Relaxed structures from a DFT study of the 1/2⟨111⟩ screw dislocation in Nb (Im-3m)

They can include metastable forms and reference structures, such as a clean host or a free molecule. Learned potentials proposed many of the starting structures, and made any amorphous part.

A clean dipole's atoms and cell (Nb231), relaxed in PBEsol:
231
Lattice="28.08 -25.5048 1.4156 28.08 25.5048 -1.4157 0 0 2.8344" pbc="T T T"
Nb 28.876 22.085 -1.06
Nb 15.441 12.751 -0.559
Nb 39.471 12.752 -0.643
Nb 35.54 10.394 -0.442
Nb 19.547 10.478 -0.357
Nb 19.548 15.024 -0.358
Nb 35.539 15.109 -0.44
Nb 19.539 5.93 -0.274
Nb 31.602 8.048 -0.261
Nb 31.611 12.752 -0.287
Nb 31.602 17.456 -0.26
Nb 31.536 3.359 -0.152
Nb 27.602 5.777 -0.158
Nb 23.617 8.166 -0.213
Nb 27.645 10.427 -0.205
Nb 23.625 12.751 -0.24
Nb 27.645 15.076 -0.206
Nb 23.618 17.336 -0.215
Nb 27.602 19.726 -0.159
Nb 31.534 22.143 -0.151
Nb 19.434 1.341 -0.054
Nb 23.532 3.563 -0.116
Nb 9.959 3.651 -0.085
Nb 46.038 5.679 -0.106
Nb 27.459 1.137 -0.04
Nb 27.459 24.367 -0.039
Nb 42.102 3.363 0.073
Nb 9.959 8.201 0.056
Nb 35.33 -3.654 0.22
Nb 19.3 -3.327 0.222
Nb 39.421 -1.35 0.235
Nb 15.401 -1.01 0.245
Nb 42.098 8.061 0.154
Nb 42.097 12.752 0.169
Nb 48.934 -3.624 0.322
Nb 14.072 10.472 0.316
Nb 44.844 -1.356 0.397
Nb 52.868 -1.219 0.437
Nb 4.713 -1.006 0.397
Nb 38.165 5.699 0.418
Nb 14.081 5.917 0.356
Nb 38.159 10.401 0.37
Nb 38.159 15.102 0.372
Nb 15.323 -5.7 0.524
Nb 48.775 1.004 0.546
Nb 8.643 1.354 0.545
Nb 18.179 12.751 0.522
Nb 39.416 -10.474 0.626
Nb 39.407 -5.919 0.586
Nb 4.553 3.622 0.62
Nb 34.229 8.034 0.586
Nb 18.18 8.206 0.562
Nb 34.231 12.752 0.556
Nb 34.228 17.469 0.589
Nb 38.087 1.009 0.697
Nb 14.067 1.349 0.706
Nb 34.188 3.326 0.72
Nb 18.158 3.652 0.721
Nb 48.669 5.684 0.73
Nb 22.245 5.896 0.747
Nb 30.293 10.407 0.7
Nb 22.27 10.468 0.681
Nb 26.314 12.751 0.737
Nb 22.271 15.033 0.68
Nb 30.293 15.097 0.7
Nb 22.248 19.608 0.745
Nb 11.39 -8.063 0.788
Nb 44.734 3.334 0.815
Nb 26.208 3.492 0.84
Nb 30.259 5.72 0.755
Nb 26.301 8.124 0.759
Nb 26.301 17.379 0.757
Nb 30.258 19.783 0.756
Nb 26.21 22.01 0.84
Nb 43.529 -8.203 0.886
Nb 11.386 -3.364 0.869
Nb 30.13 1.062 0.891
Nb 22.111 1.286 0.904
Nb 8.587 5.926 0.864
Nb 7.45 -5.681 1.048
Nb 43.529 -3.653 1.028
Nb 34.054 -1.343 0.995
Nb 26.029 -1.138 0.981
Nb 44.72 8.041 0.956
Nb 25.885 -19.727 1.101
Nb 25.843 -15.078 1.148
Nb 25.843 -10.428 1.147
Nb 47.623 -5.931 1.141
Nb 25.886 -5.779 1.1
Nb 29.956 -3.565 1.058
Nb 21.952 -3.361 1.094
Nb 18.027 -0.973 1.069
Nb 33.945 -19.575 1.217
Nb 21.886 -17.458 1.202
Nb 29.87 -17.337 1.157
Nb 21.877 -12.753 1.229
Nb 29.863 -12.752 1.182
Nb 29.871 -8.168 1.155
Nb 21.886 -8.049 1.203
Nb 33.949 -5.932 1.216
Nb 40.787 1.014 1.173
Nb 12.702 3.68 1.181
Nb 40.785 5.718 1.177
Nb 12.702 8.194 1.181
Nb 40.784 10.409 1.179
Nb 33.94 -15.026 1.3
Nb 33.941 -10.48 1.299
Nb 17.956 -5.681 1.314
Nb 38.043 -3.653 1.329
Nb 51.614 -3.565 1.299
Nb 7.377 -0.973 1.294
Nb 17.948 -15.111 1.382
Nb 17.948 -10.396 1.384
Nb 47.516 -1.343 1.362
Nb 36.849 8.04 1.401
Nb 16.811 10.476 1.409
Nb 36.849 12.752 1.376
Nb 16.813 15.026 1.409
Nb 36.848 17.463 1.404
Nb 38.047 -12.753 1.501
Nb 38.043 -8.203 1.471
Nb 14.02 -3.364 1.497
Nb 51.439 1.061 1.468
Nb 3.295 1.286 1.457
Nb 36.838 3.333 1.54
Nb 16.818 5.927 1.497
Nb 14.017 -8.062 1.574
Nb 47.383 3.326 1.637
Nb 7.246 3.653 1.639
Nb 32.9 5.684 1.629
Nb 20.907 8.197 1.612
Nb 32.922 10.394 1.561
Nb 20.909 12.751 1.576
Nb 32.921 15.109 1.562
Nb 20.909 17.306 1.61
Nb 32.899 19.819 1.631
Nb 42.154 -10.474 1.732
Nb 43.484 1.009 1.656
Nb 11.335 1.348 1.654
Nb 20.852 3.622 1.742
Nb 24.932 5.84 1.729
Nb 28.961 8.08 1.687
Nb 24.971 10.449 1.678
Nb 28.975 12.752 1.666
Nb 24.971 15.053 1.677
Nb 28.961 17.423 1.687
Nb 24.933 19.663 1.728
Nb 42.165 -5.919 1.771
Nb 10.083 -5.7 1.84
Nb 32.796 1.004 1.812
Nb 16.761 1.354 1.817
Nb 28.877 3.419 1.774
Nb 28.7 -24.288 1.921
Nb 28.702 -1.218 1.922
Nb 24.787 1.216 1.854
Nb 43.405 5.699 1.937
Nb 24.612 -22.086 2.002
Nb 28.555 -19.664 2.049
Nb 46.263 -8.208 1.977
Nb 28.557 -5.841 2.047
Nb 32.637 -3.624 2.034
Nb 24.612 -3.421 2.002
Nb 36.727 -1.356 1.959
Nb 20.692 -1.006 1.964
Nb 11.323 5.917 2.005
Nb 43.409 10.401 1.989
Nb 24.527 -17.424 2.089
Nb 28.517 -15.054 2.1
Nb 24.513 -12.753 2.111
Nb 28.517 -10.451 2.098
Nb 24.527 -8.082 2.089
Nb 20.588 -5.686 2.148
Nb 46.241 -3.655 2.137
Nb 6.105 -3.327 2.139
Nb 42.153 -1.349 2.123
Nb 10.004 -1.011 2.121
Nb 32.579 -17.307 2.166
Nb 20.567 -15.111 2.214
Nb 32.579 -12.753 2.2
Nb 20.566 -10.396 2.215
Nb 32.581 -8.199 2.165
Nb 16.65 -3.335 2.236
Nb 39.471 8.061 2.202
Nb 36.67 -5.929 2.279
Nb 50.193 -1.288 2.32
Nb 2.049 -1.063 2.309
Nb 39.468 3.362 2.279
Nb 15.445 8.201 2.306
Nb 36.675 -15.028 2.368
Nb 16.639 -12.753 2.4
Nb 36.677 -10.478 2.367
Nb 16.639 -8.042 2.375
Nb 54.109 1.137 2.4
Nb 5.971 1.341 2.415
Nb 15.446 3.651 2.446
Nb 46.11 0.971 2.483
Nb 50.033 3.36 2.512
Nb 35.532 5.679 2.462
Nb 40.784 -12.753 2.596
Nb 12.704 -10.411 2.597
Nb 40.786 -8.195 2.596
Nb 12.703 -5.719 2.599
Nb 40.786 -3.682 2.595
Nb 12.701 -1.016 2.603
Nb 35.461 0.971 2.707
Nb 27.278 -22.012 2.937
Nb 44.901 -5.928 2.912
Nb 27.28 -3.494 2.936
Nb 31.378 -1.287 2.872
Nb 23.358 -1.063 2.885
Nb 23.23 -19.784 3.021
Nb 31.24 -19.609 3.031
Nb 27.187 -17.38 3.02
Nb 27.174 -12.753 3.039
Nb 27.187 -8.125 3.018
Nb 31.243 -5.897 3.029
Nb 23.229 -5.722 3.021
Nb 8.754 -3.336 2.962
Nb 23.195 -15.098 3.076
Nb 31.217 -15.035 3.097
Nb 31.218 -10.47 3.095
Nb 23.194 -10.408 3.077
Nb 19.26 -17.471 3.187
Nb 35.305 -17.299 3.215
Nb 19.256 -12.753 3.22
Nb 35.308 -8.208 3.214
Nb 19.259 -8.036 3.19
Nb 35.309 -12.753 3.254
Nb 15.329 -10.403 3.406
Nb 39.414 -15.032 3.46
Nb 29.953 -21.941 3.893

A clean dipole's atoms and cell (Nb231), relaxed in PBEsol:
231
Lattice="28.0804 -25.5047 1.3644 28.0804 25.5047 -1.3644 0 0 2.8344" pbc="T T T"
Nb 27.63 22.011 -1
Nb 14.122 12.752 -0.679
Nb 18.231 10.48 -0.453
Nb 38.268 12.751 -0.482
Nb 18.231 15.029 -0.446
Nb 22.328 8.202 -0.255
Nb 34.34 10.395 -0.301
Nb 22.329 12.756 -0.282
Nb 34.342 15.109 -0.291
Nb 34.317 5.683 -0.244
Nb 30.38 8.082 -0.18
Nb 26.391 10.453 -0.185
Nb 30.395 12.754 -0.192
Nb 26.391 15.056 -0.177
Nb 22.327 17.309 -0.24
Nb 30.382 17.424 -0.162
Nb 34.321 19.819 -0.213
Nb 18.183 1.358 -0.062
Nb 30.294 3.419 -0.104
Nb 22.272 3.626 -0.134
Nb 26.351 5.843 -0.143
Nb 26.352 19.665 -0.117
Nb 30.297 22.085 -0.065
Nb 26.206 1.218 -0.028
Nb 22.113 -1.004 0.078
Nb 44.82 5.698 0.063
Nb 12.744 5.918 0.135
Nb 47.658 -3.653 0.244
Nb 7.528 -3.328 0.249
Nb 43.567 -1.35 0.232
Nb 11.426 -1.012 0.234
Nb 12.753 10.472 0.182
Nb 18.072 -3.333 0.346
Nb 40.887 8.058 0.334
Nb 40.89 12.75 0.333
Nb 38.086 -5.932 0.38
Nb 51.611 -1.287 0.433
Nb 3.47 -1.063 0.423
Nb 40.883 3.36 0.401
Nb 16.866 8.205 0.439
Nb 16.86 12.754 0.417
Nb 18.059 -8.042 0.475
Nb 7.394 1.34 0.534
Nb 36.958 10.393 0.529
Nb 36.961 15.109 0.541
Nb 47.527 0.971 0.6
Nb 51.451 3.359 0.634
Nb 16.868 3.654 0.573
Nb 36.948 5.677 0.589
Nb 20.967 10.483 0.615
Nb 20.967 15.028 0.623
Nb 14.124 -10.411 0.692
Nb 42.203 -8.196 0.693
Nb 14.126 -5.719 0.704
Nb 42.2 -3.683 0.699
Nb 14.124 -1.014 0.715
Nb 20.961 5.934 0.689
Nb 33.02 8.048 0.706
Nb 25.044 12.755 0.736
Nb 33.031 12.753 0.69
Nb 33.023 17.457 0.726
Nb 36.877 0.968 0.822
Nb 32.953 3.358 0.804
Nb 24.952 3.566 0.842
Nb 29.02 5.779 0.804
Nb 7.285 5.927 0.764
Nb 25.037 8.17 0.754
Nb 29.064 10.429 0.767
Nb 29.066 15.079 0.775
Nb 25.037 17.339 0.77
Nb 29.023 19.727 0.831
Nb 10.19 -8.043 0.92
Nb 28.877 1.137 0.912
Nb 20.855 1.345 0.9
Nb 11.381 3.651 0.874
Nb 47.454 5.678 0.855
Nb 24.953 21.941 0.878
Nb 46.318 -5.926 1.015
Nb 28.697 -3.495 1.043
Nb 32.794 -1.29 0.983
Nb 24.777 -1.062 0.998
Nb 43.517 3.361 1.029
Nb 11.379 8.201 1.023
Nb 28.879 24.367 0.961
Nb 24.647 -19.786 1.097
Nb 32.66 -19.612 1.108
Nb 28.605 -17.384 1.101
Nb 28.591 -12.757 1.128
Nb 28.604 -8.128 1.115
Nb 32.659 -5.901 1.13
Nb 24.648 -5.723 1.124
Nb 10.177 -3.336 1.072
Nb 43.514 8.06 1.119
Nb 24.612 -15.101 1.161
Nb 32.635 -15.038 1.182
Nb 32.635 -10.474 1.188
Nb 24.612 -10.411 1.17
Nb 36.745 -3.658 1.16
Nb 20.72 -3.326 1.165
Nb 40.835 -1.353 1.179
Nb 16.823 -1.007 1.193
Nb 20.676 -17.473 1.268
Nb 36.725 -17.301 1.296
Nb 20.674 -12.755 1.31
Nb 36.727 -12.756 1.344
Nb 36.724 -8.211 1.311
Nb 20.678 -8.036 1.289
Nb 50.352 -3.622 1.264
Nb 46.26 -1.355 1.342
Nb 6.135 -1.007 1.345
Nb 15.503 5.92 1.32
Nb 39.577 10.4 1.341
Nb 15.491 10.474 1.288
Nb 54.287 -1.218 1.384
Nb 39.58 5.696 1.379
Nb 16.746 -15.105 1.49
Nb 16.749 -10.403 1.501
Nb 40.822 -5.921 1.522
Nb 16.745 -5.699 1.463
Nb 50.192 1.004 1.497
Nb 2.04 1.216 1.459
Nb 10.066 1.353 1.499
Nb 19.601 8.211 1.53
Nb 19.598 12.755 1.498
Nb 35.651 12.752 1.532
Nb 19.601 17.3 1.546
Nb 40.834 -10.475 1.554
Nb 39.503 1.005 1.648
Nb 5.974 3.62 1.578
Nb 35.647 8.033 1.552
Nb 35.65 17.469 1.575
Nb 12.812 -8.063 1.723
Nb 15.49 1.351 1.662
Nb 35.605 3.323 1.675
Nb 19.58 3.657 1.681
Nb 31.677 5.721 1.717
Nb 23.666 5.9 1.71
Nb 27.72 8.127 1.726
Nb 31.713 10.408 1.672
Nb 23.69 10.473 1.653
Nb 27.734 12.755 1.714
Nb 23.69 15.037 1.66
Nb 31.714 15.098 1.681
Nb 27.722 17.381 1.742
Nb 23.666 19.61 1.735
Nb 31.68 19.783 1.746
Nb 44.946 -8.201 1.819
Nb 12.809 -3.364 1.813
Nb 31.547 1.06 1.842
Nb 46.15 3.334 1.77
Nb 27.627 3.494 1.798
Nb 10.008 5.925 1.827
Nb 27.448 -24.369 1.882
Nb 35.47 -1.346 1.94
Nb 27.447 -1.139 1.928
Nb 23.531 1.288 1.857
Nb 46.136 8.039 1.922
Nb 31.374 -21.943 1.965
Nb 27.304 -19.73 2.012
Nb 27.304 -5.78 2.036
Nb 8.873 -5.681 1.987
Nb 44.944 -3.652 1.967
Nb 31.372 -3.568 1.998
Nb 23.372 -3.36 2.037
Nb 19.448 -0.97 2.018
Nb 23.303 -17.46 2.117
Nb 31.289 -17.34 2.072
Nb 27.26 -15.081 2.067
Nb 31.281 -12.756 2.105
Nb 27.26 -10.431 2.074
Nb 31.288 -8.172 2.087
Nb 23.305 -8.051 2.135
Nb 49.04 -5.928 2.078
Nb 42.202 1.012 2.126
Nb 14.125 3.682 2.143
Nb 42.2 5.716 2.138
Nb 14.122 8.195 2.148
Nb 35.358 -15.029 2.219
Nb 23.295 -12.756 2.153
Nb 35.358 -10.483 2.227
Nb 35.364 -5.936 2.152
Nb 4.876 -3.361 2.209
Nb 8.8 -0.974 2.243
Nb 42.202 10.407 2.15
Nb 19.365 -15.112 2.301
Nb 19.367 -10.397 2.312
Nb 19.377 -5.68 2.252
Nb 39.457 -3.656 2.269
Nb 48.933 -1.342 2.308
Nb 39.465 -12.755 2.425
Nb 39.459 -8.205 2.403
Nb 15.442 -3.362 2.441
Nb 52.858 1.061 2.42
Nb 4.716 1.284 2.41
Nb 38.266 8.038 2.367
Nb 15.435 -12.754 2.509
Nb 15.438 -8.062 2.508
Nb 38.253 3.33 2.495
Nb 18.239 5.931 2.461
Nb 44.9 1.01 2.608
Nb 12.759 1.348 2.608
Nb 48.799 3.325 2.594
Nb 8.668 3.651 2.598
Nb 43.572 -10.473 2.66
Nb 11.499 -10.404 2.717
Nb 43.581 -5.919 2.706
Nb 11.506 -5.701 2.779
Nb 34.212 1.002 2.763
Nb 26.03 -22.088 2.908
Nb 26.03 -3.421 2.944
Nb 38.142 -1.36 2.903
Nb 30.119 -1.219 2.868
Nb 29.974 -19.667 2.959
Nb 25.945 -17.427 3.004
Nb 29.934 -15.058 3.019
Nb 25.931 -12.756 3.034
Nb 29.934 -10.454 3.026
Nb 25.945 -8.084 3.021
Nb 29.973 -5.844 2.983
Nb 34.052 -3.627 2.975
Nb 22.006 -19.822 3.056
Nb 33.998 -17.31 3.082
Nb 21.984 -15.113 3.133
Nb 33.996 -12.756 3.124
Nb 21.985 -10.398 3.143
Nb 33.997 -8.203 3.096
Nb 22.007 -5.686 3.085
Nb 38.094 -15.03 3.288
Nb 18.057 -12.754 3.324
Nb 38.094 -10.481 3.295
Nb 28.698 -22.014 3.843
